Relaxed structures: P-3m1 Ta2C(10-10) on Fddd TiGe2(111)

5 cells of Ta2C(10-10) on 3 of TiGe2(111), with [2-42-3] along [2-1-1]; the film is strained by −0.1% and −4.9% in the plane and +1.7% along its normal. The learned potential PET-MAD placed the film on the substrate, for up to three pairs of terminations. DFT then relaxed up to 6 Å on each side of the interface, with the rest of the substrate held and the rest of the film rigid, and the same atoms of each slab alone.

The interface (25 C, 36 Ge, 50 Ta and 18 Ti atoms), relaxed in r2SCAN+rVV10:
129
Lattice="6.2376 4.8769 0 -8.6812 4.8769 0 0 0 38.4" pbc="T T F"
Ge -3.676 2.634 6.749
Ge 1.297 2.634 6.749
Ge -2.411 7.51 6.749
Ge -5.949 5.349 7.391
Ge -0.976 5.349 7.391
Ge 3.997 5.349 7.391
Ti -1.128 2.826 7.814
Ti -4.837 7.703 7.814
Ti 0.136 7.703 7.814
Ti -8.553 4.829 8.702
Ti -3.58 4.829 8.702
Ti 1.393 4.829 8.702
Ge -3.588 2.207 9.198
Ge 1.385 2.206 9.198
Ge -2.323 7.083 9.198
Ge -6.104 4.207 10.002
Ge -1.131 4.207 10.002
Ge 3.841 4.207 10.002
Ge -1.107 1.59 10.352
Ge -4.816 6.467 10.352
Ge 0.157 6.467 10.352
Ge -3.622 3.562 11.365
Ge 1.351 3.561 11.365
Ge -2.357 8.438 11.365
Ti -7.34 5.823 11.648
Ti -2.367 5.823 11.648
Ti 2.606 5.823 11.648
Ti -4.893 7.776 12.644
Ti 0.106 7.767 12.635
Ti -1.164 2.9 12.653
Ge -4.911 5.209 13.035
Ge 0.044 5.208 13.012
Ge 5.006 5.207 13.02
Ge -3.695 2.2 13.932
Ge 1.261 2.23 13.9
Ge -2.502 7.124 13.927
Ge -7.43 4.488 14.17
Ge -2.458 4.508 14.253
Ge 2.566 4.465 14.327
Ge -1.268 1.619 15.42
Ti -0.021 3.855 15.437
Ge 0.159 6.402 15.408
Ti -4.901 3.872 15.469
Ge -4.998 6.452 15.513
Ti -3.682 8.741 15.69
Ti 1.133 0.889 16.39
Ti -2.469 5.962 16.435
Ti 2.57 5.823 16.549
Ge -1.096 8.158 16.594
Ge 2.146 3.175 16.904
Ge -2.547 3.44 16.96
Ge -0.925 0.62 18.296
Ge -4.142 6.932 18.375
Ge 0.585 6.176 18.45
Ta 2.738 4.225 19.224
Ta -2.031 5.079 19.203
Ta -6.783 6.231 19.161
Ta -1.302 8.09 19.169
Ta -2.881 2.226 19.254
C 1.143 3.055 20.038
C -3.626 4 20.087
C -8.284 4.992 20.069
C -2.792 6.901 20.078
C 1.873 5.946 20.164
Ta -0.463 1.92 20.853
Ta 0.299 4.777 20.933
Ta -4.429 5.766 20.909
Ta 1.033 7.748 20.916
Ta -3.634 8.705 20.885
Ta -2.443 3.744 21.937
Ta -7.155 4.747 21.917
Ta 2.284 2.771 21.95
Ta 3.046 5.696 21.975
Ta -1.681 6.659 21.962
C 0.664 1.627 22.785
C -4.059 2.6 22.801
C 1.428 4.549 22.804
C -3.3 5.525 22.794
C -2.519 8.461 22.78
Ta -0.163 3.4 23.681
Ta -4.884 4.377 23.687
Ta 5.331 5.351 23.676
Ta 0.602 6.325 23.697
Ta -4.114 7.31 23.68
Ta -2.886 2.36 24.653
Ta 2.593 4.311 24.653
Ta -2.127 5.286 24.653
Ta -6.847 6.262 24.653
Ta -1.368 8.212 24.653
C 0.249 0.204 25.556
C 1.008 3.13 25.556
C -3.712 4.106 25.556
C 1.767 6.056 25.556
C -2.953 7.032 25.556
Ta -0.575 1.946 26.46
Ta 4.904 3.897 26.46
Ta 0.184 4.872 26.46
Ta -4.536 5.848 26.46
Ta 0.943 7.799 26.46
Ta 2.19 2.838 27.418
Ta -2.53 3.813 27.418
Ta -7.25 4.788 27.418
Ta 2.949 5.764 27.418
Ta -1.771 6.739 27.418
C 0.615 1.684 28.317
C -4.105 2.66 28.317
C 1.374 4.61 28.317
C -3.346 5.586 28.317
C -2.587 8.512 28.317
Ta -0.251 3.463 29.131
Ta -4.971 4.439 29.131
Ta 5.228 5.414 29.131
Ta 0.508 6.389 29.131
Ta -4.212 7.365 29.131
Ta 1.717 1.415 30.197
Ta -3.003 2.39 30.197
Ta 2.476 4.341 30.197
Ta -2.244 5.316 30.197
Ta -1.486 8.242 30.197
C 0.132 0.29 31.097
C 0.891 3.216 31.097
C -3.829 4.192 31.097
C 1.65 6.143 31.097
C -3.07 7.118 31.097
Ta -0.679 2.073 31.731
Ta -5.399 3.048 31.731
Ta 4.8 4.024 31.731
Ta 0.08 4.999 31.731
Ta -4.64 5.974 31.731

The strained slab of P-3m1 Ta2C(10-10) alone (25 C and 50 Ta atoms), relaxed in r2SCAN+rVV10:
75
Lattice="6.2376 4.8769 0 -8.6812 4.8769 0 0 0 25.6" pbc="T T F"
Ta -2.821 2.231 6.608
Ta 2.658 4.182 6.608
Ta -2.062 5.157 6.608
Ta -6.782 6.133 6.608
Ta -1.303 8.084 6.608
C 1.045 3.065 7.228
C -3.675 4.04 7.228
C -8.395 5.016 7.228
C 1.804 5.991 7.228
C -2.916 6.966 7.228
Ta -0.506 1.939 8.141
Ta 4.973 3.89 8.141
Ta 0.253 4.865 8.141
Ta -4.467 5.84 8.141
Ta 1.012 7.791 8.141
Ta 2.2 2.806 9.199
Ta -2.52 3.782 9.199
Ta -7.24 4.757 9.199
Ta 2.958 5.733 9.199
Ta -1.762 6.708 9.199
C 0.578 1.663 10.051
C -4.142 2.638 10.051
C 1.337 4.589 10.051
C -3.383 5.564 10.051
C -2.624 8.491 10.051
Ta -0.252 3.441 10.924
Ta -4.972 4.417 10.924
Ta 5.227 5.392 10.924
Ta 0.507 6.367 10.924
Ta -4.213 7.343 10.924
Ta 1.749 1.415 11.898
Ta -2.971 2.39 11.898
Ta 2.508 4.341 11.898
Ta -2.212 5.316 11.898
Ta -1.454 8.243 11.898
C 0.164 0.234 12.801
C 0.923 3.161 12.801
C -3.798 4.136 12.801
C 1.681 6.087 12.801
C -3.039 7.062 12.801
Ta -0.66 1.977 13.704
Ta 4.819 3.927 13.704
Ta 0.099 4.903 13.704
Ta -4.621 5.878 13.704
Ta 0.858 7.829 13.704
Ta 2.104 2.868 14.663
Ta -2.616 3.843 14.663
Ta -7.336 4.819 14.663
Ta 2.863 5.794 14.663
Ta -1.857 6.769 14.663
C 0.53 1.715 15.561
C -4.19 2.69 15.561
C 1.288 4.641 15.561
C -3.432 5.616 15.561
C -2.673 8.542 15.561
Ta -0.336 3.494 16.375
Ta -5.056 4.469 16.375
Ta 5.143 5.444 16.375
Ta 0.423 6.42 16.375
Ta -4.297 7.395 16.375
Ta 1.631 1.445 17.442
Ta -3.088 2.42 17.442
Ta 2.39 4.371 17.442
Ta -2.33 5.346 17.442
Ta -1.571 8.273 17.442
C 0.047 0.321 18.342
C 0.805 3.247 18.342
C -3.915 4.222 18.342
C 1.564 6.173 18.342
C -3.156 7.148 18.342
Ta -0.764 2.103 18.976
Ta 4.715 4.054 18.976
Ta -0.005 5.029 18.976
Ta -4.725 6.005 18.976
Ta 0.753 7.955 18.976

The interface (25 C, 36 Ge, 50 Ta and 18 Ti atoms), relaxed in r2SCAN+rVV10:
129
Lattice="6.2376 4.8769 0 -8.6812 4.8769 0 0 0 38.4" pbc="T T F"
Ge -3.676 2.634 6.743
Ge 1.297 2.634 6.743
Ge -2.411 7.51 6.743
Ge -5.949 5.349 7.384
Ge -0.976 5.349 7.384
Ge 3.997 5.349 7.384
Ti -1.128 2.826 7.808
Ti -4.837 7.703 7.808
Ti 0.136 7.703 7.808
Ti -8.553 4.829 8.695
Ti -3.58 4.829 8.695
Ti 1.393 4.829 8.695
Ge -3.588 2.207 9.192
Ge 1.385 2.206 9.192
Ge -2.323 7.083 9.192
Ge -6.104 4.207 9.996
Ge -1.131 4.207 9.996
Ge 3.841 4.207 9.996
Ge -1.107 1.59 10.346
Ge -4.816 6.467 10.346
Ge 0.157 6.467 10.346
Ge -3.622 3.562 11.359
Ge 1.351 3.561 11.359
Ge -2.357 8.438 11.359
Ti -7.34 5.823 11.642
Ti -2.367 5.823 11.642
Ti 2.606 5.823 11.642
Ti -1.136 2.875 12.604
Ti -4.882 7.795 12.625
Ti 0.125 7.78 12.632
Ge -4.904 5.209 12.961
Ge 0.08 5.171 12.96
Ge 5.041 5.185 12.984
Ge -3.648 2.237 13.9
Ge -2.405 7.088 13.918
Ge 1.314 2.241 13.965
Ge -2.363 4.37 14.259
Ge -7.418 4.476 14.283
Ge 2.584 4.504 14.352
Ge 0.053 6.531 15.178
Ge -4.933 6.554 15.233
Ge -1.149 1.618 15.287
Ti -4.973 3.904 15.436
Ti -3.626 8.75 15.607
Ti 0.139 3.944 15.651
Ti -2.456 5.71 16.297
Ti 2.491 6.178 16.424
Ti -7.281 5.798 16.531
Ge 2.48 3.404 17.034
Ge -1.297 8.071 16.958
Ge -1.553 3.043 17.514
Ge -4.697 5.383 17.552
Ge -0.351 5.643 17.741
Ge 4.325 5.009 17.771
Ta -3.754 3.366 18.934
Ta -2.782 6.54 18.947
Ta 0.933 2.483 18.977
Ta 1.84 5.373 19.008
Ta -2.166 9.412 19.018
Ta -1.719 1.488 20.037
Ta 3.777 3.394 19.988
Ta -1.001 4.364 20.03
Ta -5.666 5.361 19.97
Ta -0.167 7.313 20.005
C 2.144 2.258 20.791
C -2.619 3.244 20.829
C -7.261 4.211 20.83
C -1.791 6.17 20.846
C 2.937 5.16 20.87
Ta 0.556 1.105 21.725
Ta 1.308 4.022 21.715
Ta -3.414 5.022 21.695
Ta 2.063 6.948 21.732
Ta -2.63 7.941 21.716
Ta -1.425 2.991 22.697
Ta -6.131 3.964 22.692
Ta 4.067 4.924 22.702
Ta -0.656 5.915 22.694
Ta -5.38 6.885 22.674
C -3.01 1.822 23.576
C 2.466 3.771 23.571
C -2.258 4.757 23.567
C -6.968 5.729 23.573
C -1.489 7.68 23.575
Ta 0.878 2.617 24.471
Ta -3.841 3.593 24.471
Ta 1.637 5.543 24.471
Ta -3.083 6.519 24.471
Ta -2.324 9.445 24.471
Ta -1.812 1.568 25.398
Ta 3.667 3.519 25.398
Ta -1.053 4.494 25.398
Ta -5.773 5.469 25.398
Ta -0.295 7.42 25.398
C 2.082 2.338 26.301
C -2.639 3.314 26.301
C -7.359 4.289 26.301
C 2.84 5.264 26.301
C -1.88 6.24 26.301
Ta 0.485 1.18 27.192
Ta 1.244 4.107 27.192
Ta -3.476 5.082 27.192
Ta 2.003 7.033 27.192
Ta -2.717 8.008 27.192
Ta -1.468 3.038 28.115
Ta -6.188 4.013 28.115
Ta 4.011 4.988 28.115
Ta -0.71 5.964 28.115
Ta -5.429 6.939 28.115
C -3.057 1.888 29.053
C 2.421 3.839 29.053
C -2.299 4.814 29.053
C -7.019 5.789 29.053
C -1.54 7.74 29.053
Ta 0.837 2.685 29.947
Ta -3.883 3.66 29.947
Ta 1.596 5.611 29.947
Ta -3.124 6.586 29.947
Ta -2.366 9.512 29.947
Ta -1.942 1.641 30.895
Ta 3.537 3.592 30.895
Ta -1.183 4.567 30.895
Ta -5.903 5.543 30.895
Ta -0.424 7.493 30.895
C 2.046 2.395 31.583
C -2.674 3.371 31.583
C -7.394 4.346 31.583
C 2.805 5.321 31.583
C -1.915 6.297 31.583

The strained slab of P-3m1 Ta2C(10-10) alone (25 C and 50 Ta atoms), relaxed in r2SCAN+rVV10:
75
Lattice="6.2376 4.8769 0 -8.6812 4.8769 0 0 0 25.6" pbc="T T F"
Ta 1.102 2.378 6.552
Ta -3.618 3.354 6.552
Ta 1.861 5.304 6.552
Ta -2.859 6.28 6.552
Ta -2.1 9.206 6.552
Ta -1.563 1.353 7.419
Ta 3.915 3.303 7.419
Ta -0.805 4.279 7.419
Ta -5.524 5.254 7.419
Ta -0.046 7.205 7.419
C 2.29 2.144 8.294
C -2.43 3.119 8.294
C -7.15 4.094 8.294
C 3.049 5.07 8.294
C -1.671 6.045 8.294
Ta 0.674 0.983 9.19
Ta 1.433 3.909 9.19
Ta -3.287 4.885 9.19
Ta 2.192 6.835 9.19
Ta -2.529 7.811 9.19
Ta -1.302 2.867 10.143
Ta -6.022 3.842 10.143
Ta 4.177 4.818 10.143
Ta -0.543 5.793 10.143
Ta -5.263 6.768 10.143
C -2.881 1.706 11.041
C 2.598 3.656 11.041
C -2.122 4.632 11.041
C -6.842 5.607 11.041
C -1.363 7.558 11.041
Ta 1.008 2.498 11.934
Ta -3.712 3.473 11.934
Ta 1.767 5.424 11.934
Ta -2.953 6.399 11.934
Ta -2.195 9.325 11.934
Ta -1.683 1.448 12.861
Ta 3.796 3.399 12.861
Ta -0.924 4.374 12.861
Ta -5.644 5.35 12.861
Ta -0.165 7.3 12.861
C 2.211 2.218 13.764
C -2.509 3.194 13.764
C -7.229 4.169 13.764
C 2.97 5.145 13.764
C -1.75 6.12 13.764
Ta 0.614 1.061 14.656
Ta 1.373 3.987 14.656
Ta -3.347 4.962 14.656
Ta 2.132 6.913 14.656
Ta -2.588 7.888 14.656
Ta -1.339 2.918 15.579
Ta -6.059 3.893 15.579
Ta 4.14 4.869 15.579
Ta -0.58 5.844 15.579
Ta -5.3 6.819 15.579
C -2.928 1.768 16.516
C 2.551 3.719 16.516
C -2.169 4.694 16.516
C -6.889 5.67 16.516
C -1.411 7.62 16.516
Ta 0.966 2.565 17.41
Ta -3.754 3.54 17.41
Ta 1.725 5.491 17.41
Ta -2.995 6.466 17.41
Ta -2.236 9.393 17.41
Ta -1.813 1.521 18.358
Ta 3.666 3.472 18.358
Ta -1.054 4.447 18.358
Ta -5.774 5.423 18.358
Ta -0.295 7.374 18.358
C 2.176 2.275 19.047
C -2.544 3.251 19.047
C -7.264 4.226 19.047
C 2.934 5.202 19.047
C -1.786 6.177 19.047

The interface (25 C, 36 Ge, 50 Ta and 18 Ti atoms), relaxed in r2SCAN+rVV10:
129
Lattice="6.2376 4.8769 0 -8.6812 4.8769 0 0 0 38.4" pbc="T T F"
Ge -3.676 2.634 7.005
Ge 1.297 2.634 7.005
Ge -2.411 7.51 7.005
Ge -5.949 5.349 7.646
Ge -0.976 5.349 7.646
Ge 3.997 5.349 7.646
Ti -1.128 2.826 8.07
Ti -4.837 7.703 8.07
Ti 0.136 7.703 8.07
Ti -8.553 4.829 8.957
Ti -3.58 4.829 8.957
Ti 1.393 4.829 8.957
Ge -3.588 2.207 9.454
Ge 1.385 2.206 9.454
Ge -2.323 7.083 9.454
Ge -6.104 4.207 10.258
Ge -1.131 4.207 10.258
Ge 3.841 4.207 10.258
Ge -1.107 1.59 10.608
Ge -4.816 6.467 10.608
Ge 0.157 6.467 10.608
Ge -3.622 3.562 11.621
Ge 1.351 3.561 11.621
Ge -2.357 8.438 11.621
Ti -7.34 5.823 11.904
Ti -2.367 5.823 11.904
Ti 2.606 5.823 11.904
Ti -1.156 2.894 12.902
Ti -4.863 7.769 12.894
Ti 0.118 7.753 12.916
Ge 0.061 5.176 13.216
Ge -4.896 5.203 13.266
Ge 5.059 5.194 13.26
Ge -3.64 2.242 14.145
Ge -2.44 7.132 14.135
Ge 1.308 2.256 14.173
Ge -7.392 4.527 14.45
Ge -2.396 4.545 14.508
Ge 2.596 4.503 14.502
Ge 0.177 6.415 15.501
Ge -1.145 1.602 15.691
Ti -4.964 3.83 15.73
Ge -4.903 6.476 15.679
Ti -3.65 8.761 15.747
Ti 0.013 3.902 15.794
Ti -7.414 5.637 16.818
Ti 2.551 5.796 16.766
Ti -2.49 5.816 16.853
Ge -1.177 8.01 16.924
Ge -2.672 3.241 16.968
Ge 2.217 3.198 17.103
Ge 4.828 4.978 18.046
Ge -4.896 4.932 18.061
Ge -0.344 5.07 18.238
C -1.428 6.867 18.601
C -2.175 4.094 18.718
C -6.82 5.091 18.773
C 3.303 5.973 18.761
C 2.577 3.059 18.965
Ta -2.135 8.672 19.546
Ta 0.961 1.91 19.62
Ta -3.705 2.862 19.593
Ta 1.77 4.806 19.693
Ta -2.993 5.791 19.711
Ta -0.217 6.698 20.541
Ta -0.99 3.77 20.579
Ta -5.714 4.747 20.579
Ta 4.504 5.746 20.583
Ta -4.943 7.673 20.581
C -1.05 8.462 21.442
C -2.583 2.62 21.456
C 2.93 4.569 21.492
C -1.787 5.539 21.481
C -6.542 6.517 21.46
Ta 0.561 0.469 22.354
Ta 1.316 3.411 22.383
Ta -3.394 4.383 22.377
Ta 2.083 6.345 22.371
Ta -2.624 7.32 22.372
Ta -1.401 2.369 23.313
Ta 4.078 4.314 23.319
Ta -0.641 5.295 23.31
Ta -5.365 6.265 23.309
Ta 0.113 8.217 23.304
C 2.488 3.162 24.207
C -2.232 4.137 24.207
C -6.952 5.112 24.207
C 3.247 6.088 24.207
C -1.473 7.063 24.207
Ta 0.906 1.978 25.111
Ta -3.814 2.953 25.111
Ta 1.664 4.904 25.111
Ta -3.056 5.879 25.111
Ta -2.297 8.805 25.111
Ta -1.026 3.854 26.038
Ta -5.746 4.83 26.038
Ta 4.452 5.805 26.038
Ta -0.268 6.78 26.038
Ta -4.987 7.756 26.038
C 2.103 1.719 26.944
C -2.617 2.695 26.944
C 2.862 4.646 26.944
C -1.858 5.621 26.944
C -1.099 8.547 26.944
Ta 0.516 0.561 27.803
Ta 1.275 3.487 27.803
Ta -3.445 4.463 27.803
Ta 2.034 6.413 27.803
Ta -2.686 7.389 27.803
Ta -1.468 2.416 28.81
Ta 4.011 4.367 28.81
Ta -0.709 5.342 28.81
Ta -5.429 6.317 28.81
Ta 0.05 8.268 28.81
C 2.389 3.218 29.666
C -2.331 4.193 29.666
C -7.051 5.168 29.666
C 3.148 6.144 29.666
C -1.572 7.119 29.666
Ta 0.78 2.073 30.542
Ta -3.94 3.048 30.542
Ta 1.539 4.999 30.542
Ta -3.181 5.974 30.542
Ta -2.422 8.9 30.542
Ta 3.554 2.994 31.424
Ta -1.166 3.97 31.424
Ta -5.886 4.945 31.424
Ta 4.312 5.92 31.424
Ta -0.407 6.896 31.424

The strained slab of P-3m1 Ta2C(10-10) alone (25 C and 50 Ta atoms), relaxed in r2SCAN+rVV10:
75
Lattice="6.2376 4.8769 0 -8.6812 4.8769 0 0 0 25.6" pbc="T T F"
C 2.531 2.995 6.545
C -2.188 3.97 6.545
C -6.908 4.946 6.545
C 3.29 5.921 6.545
C -1.43 6.896 6.545
Ta 1.018 1.811 7.218
Ta -3.702 2.786 7.218
Ta 1.777 4.737 7.218
Ta -2.943 5.712 7.218
Ta -2.184 8.639 7.218
Ta -1.011 3.705 8.189
Ta -5.731 4.68 8.189
Ta 4.468 5.656 8.189
Ta -0.252 6.631 8.189
Ta -4.972 7.607 8.189
C -2.592 2.548 9.079
C 2.887 4.499 9.079
C -1.833 5.474 9.079
C -6.553 6.449 9.079
C -1.074 8.4 9.079
Ta 0.531 0.428 9.99
Ta 1.29 3.355 9.99
Ta -3.43 4.33 9.99
Ta 2.048 6.281 9.99
Ta -2.672 7.256 9.99
Ta -1.443 2.298 10.946
Ta 4.036 4.248 10.946
Ta -0.684 5.224 10.946
Ta -5.404 6.199 10.946
Ta 0.075 8.15 10.946
C 2.445 3.104 11.832
C -2.275 4.079 11.832
C -6.995 5.054 11.832
C 3.204 6.03 11.832
C -1.516 7.005 11.832
Ta 0.863 1.92 12.735
Ta -3.857 2.895 12.735
Ta 1.622 4.846 12.735
Ta -3.098 5.821 12.735
Ta -2.34 8.747 12.735
Ta -1.069 3.796 13.662
Ta -5.789 4.772 13.662
Ta 4.41 5.747 13.662
Ta -0.31 6.723 13.662
Ta -5.03 7.698 13.662
C 2.061 1.662 14.568
C -2.659 2.637 14.568
C 2.819 4.588 14.568
C -1.901 5.563 14.568
C -1.142 8.489 14.568
Ta 0.473 0.503 15.427
Ta 1.232 3.429 15.427
Ta -3.488 4.405 15.427
Ta 1.991 6.355 15.427
Ta -2.729 7.331 15.427
Ta -1.511 2.358 16.435
Ta 3.968 4.309 16.435
Ta -0.752 5.284 16.435
Ta -5.472 6.259 16.435
Ta 0.007 8.21 16.435
C 2.346 3.16 17.291
C -2.374 4.135 17.291
C -7.094 5.111 17.291
C 3.105 6.086 17.291
C -1.615 7.061 17.291
Ta 0.738 2.015 18.166
Ta -3.982 2.99 18.166
Ta 1.496 4.941 18.166
Ta -3.224 5.916 18.166
Ta -2.465 8.842 18.166
Ta 3.511 2.936 19.048
Ta -1.209 3.912 19.048
Ta -5.929 4.887 19.048
Ta 4.27 5.863 19.048
Ta -0.45 6.838 19.048
